Relaxed structures from a DFT study of a free-standing (001) film of 2 cation layers cut from monoclinic (P21/c) Hf0.5Zr0.5O2; Hf and Zr in alternate planes, bare

They can include metastable forms, forms that only their symmetry keeps from distorting, and reference structures, such as a clean host or a free molecule. Many lattices were held, and may come from another functional. Learned potentials proposed many of the starting structures, and made any amorphous part.

A film (2 Hf, 8 O and 2 Zr atoms), relaxed in r2SCAN+rVV10:
12
Lattice="5.1087 0 0 0 5.2076 0 0 0 18.8" pbc="T T F"
O 4.097 1.59 7.011
O 1.344 4.222 7.42
Hf 2.892 0.303 7.933
Zr 0.141 2.798 8.214
O 1.634 1.549 8.708
O 3.633 3.952 9.084
O 4.115 1.288 9.568
O 0.82 3.512 10.254
Hf 2.51 2.303 10.529
Zr 4.413 4.815 10.853
O 2.499 0.604 11.426
O 3.59 3.365 11.789

A film (2 Hf, 8 O and 2 Zr atoms), relaxed in r2SCAN+rVV10:
12
Lattice="5.1087 0 0 0 5.2076 0 0 0 18.8" pbc="T T F"
O 4.14 1.854 7.013
O 0.098 4.64 7.403
Hf 3.364 0.394 8.022
Zr 0.132 2.909 8.233
O 1.83 1.656 8.575
O 3.577 3.889 9.221
O 4.121 1.236 9.734
O 0.984 3.627 10.124
Hf 2.504 2.399 10.55
Zr 4.877 4.89 10.936
O 1.347 0.974 11.398
O 3.652 3.558 11.787

A film (2 Hf, 8 O and 2 Zr atoms), relaxed in r2SCAN+rVV10:
12
Lattice="5.1087 0 0 0 5.2076 0 0 0 18.5" pbc="T T F"
O 4.197 1.63 7.013
O 1.655 4.274 7.021
Zr 0.407 2.983 7.85
Hf 2.968 0.374 7.892
O 1.508 1.502 8.679
O 4.05 4.084 8.676
O 3.697 1.088 9.821
O 1.155 3.714 9.825
Hf 2.237 2.217 10.608
Zr 4.798 4.814 10.651
O 1.009 0.96 11.487
O 3.551 3.523 11.48
